Relaxed crystal structures

Ta9Ru7 (Pm-3m), relaxed in r2SCAN:
{"group": "Pm-3m", "cell": {"a": 6.343}, "sites": [["Ta", "1a", 0, 0, 0], ["Ta", "8g", 0.25, 0.25, 0.25], ["Ru", "1b", 0.5, 0.5, 0.5], ["Ru", "3c", 0, 0.5, 0.5], ["Ru", "3d", 0.5, 0, 0]]}

Ta5Ru3 (Im-3m), relaxed in r2SCAN:
{"group": "Im-3m", "cell": {"a": 6.368}, "sites": [["Ta", "2a", 0, 0, 0], ["Ta", "8c", 0.25, 0.25, 0.25], ["Ru", "6b", 0, 0.5, 0.5]]}

Ta3Ru2 (C2/m), relaxed in r2SCAN:
{"group": "C2/m", "cell": {"a": 13.51, "b": 4.486, "c": 5.502, "beta": 105.76}, "sites": [["Ta", "2a", 0, 0, 0], ["Ta", "2c", 0, 0, 0.5], ["Ta", "4i", 0.1993, 0, 0.2984], ["Ta", "4i", 0.4006, 0, 0.1004], ["Ru", "4i", 0.2034, 0, 0.7998], ["Ru", "4i", 0.3975, 0, 0.5892]]}

Ta3Ru2 (R-3m), relaxed in r2SCAN:
{"group": "R-3m", "cell": {"a": 4.496, "c": 27.549}, "sites": [["Ta", "3a", 0, 0, 0], ["Ta", "3b", 0, 0, 0.5], ["Ta", "6c", 0, 0, 0.099], ["Ta", "6c", 0, 0, 0.3002], ["Ru", "6c", 0, 0, 0.1983], ["Ru", "6c", 0, 0, 0.4041]]}

Ta3Ru2 (R-3m), relaxed in PBEsol:
{"group": "R-3m", "cell": {"a": 4.473, "c": 27.393}, "sites": [["Ta", "3a", 0, 0, 0], ["Ta", "3b", 0, 0, 0.5], ["Ta", "6c", 0, 0, 0.0991], ["Ta", "6c", 0, 0, 0.3002], ["Ru", "6c", 0, 0, 0.1983], ["Ru", "6c", 0, 0, 0.4039]]}

Ta7Ru5 (P-3m1), relaxed in r2SCAN:
{"group": "P-3m1", "cell": {"a": 4.494, "c": 10.988}, "sites": [["Ta", "1a", 0, 0, 0], ["Ta", "2d", "1/3", "2/3", 0.0838], ["Ta", "2c", 0, 0, 0.251], ["Ta", "2d", "1/3", "2/3", 0.5814], ["Ru", "2d", "1/3", "2/3", 0.8256], ["Ru", "2d", "1/3", "2/3", 0.3358], ["Ru", "1b", 0, 0, 0.5]]}

Ta4Ru3 (R-3m), relaxed in PBEsol:
{"group": "R-3m", "cell": {"a": 4.458, "c": 19.313}, "sites": [["Ru", "3a", 0, 0, 0], ["Ta", "6c", 0, 0, 0.141], ["Ta", "6c", 0, 0, 0.2849], ["Ru", "6c", 0, 0, 0.4209]]}

Ta3Ru2 (P4/m), relaxed in PBEsol:
{"group": "P4/m", "cell": {"a": 7.014, "c": 3.218}, "sites": [["Ta", "1a", 0, 0, 0], ["Ta", "1d", 0.5, 0.5, 0.5], ["Ta", "4k", 0.0995, 0.3017, 0.5], ["Ru", "4j", 0.4048, 0.2036, 0]]}

Ta5Ru3 (R-3m), relaxed in r2SCAN:
{"group": "R-3m", "cell": {"a": 4.498, "c": 22.115}, "sites": [["Ta", "3a", 0, 0, 0], ["Ta", "6c", 0, 0, 0.1246], ["Ta", "6c", 0, 0, 0.3748], ["Ru", "6c", 0, 0, 0.2464], ["Ru", "3b", 0, 0, 0.5]]}

Ta3Ru2 (Cmmm), relaxed in r2SCAN:
{"group": "Cmmm", "cell": {"a": 22.275, "b": 4.457, "c": 3.244}, "sites": [["Ta", "2a", 0, 0, 0], ["Ta", "2c", 0.5, 0, 0.5], ["Ta", "4h", 0.1016, 0, 0.5], ["Ta", "4h", 0.2995, 0, 0.5], ["Ru", "4g", 0.202, 0, 0], ["Ru", "4g", 0.3956, 0, 0]]}

Ta3Ru2 (Cmmm), no spin, relaxed in r2SCAN:
{"group": "Cmmm", "cell": {"a": 4.454, "b": 22.264, "c": 3.248}, "sites": [["Ta", "2a", 0, 0, 0], ["Ta", "2c", 0.5, 0, 0.5], ["Ta", "4i", 0, 0.2005, 0], ["Ta", "4i", 0, 0.3983, 0], ["Ru", "4j", 0, 0.1044, 0.5], ["Ru", "4j", 0, 0.298, 0.5]]}

Ta3Ru2 (P4/nmm), relaxed in r2SCAN:
{"group": "P4/nmm", "origin": 2, "cell": {"a": 6.37, "c": 15.842}, "sites": [["Ta", "2c", 0.25, 0.25, 0.199], ["Ta", "2c", 0.25, 0.25, 0.6006], ["Ta", "8j", 0, 0, 0.099], ["Ta", "8j", -0.0001, -0.0001, 0.2989], ["Ta", "4e", 0, 0, 0.5], ["Ru", "2c", 0.25, 0.25, 0.9974], ["Ru", "2c", 0.25, 0.25, 0.3998], ["Ru", "2c", 0.25, 0.25, 0.8022], ["Ru", "2a", 0.75, 0.25, 0], ["Ru", "4f", 0.75, 0.25, 0.199], ["Ru", "4f", 0.75, 0.25, 0.3998]]}
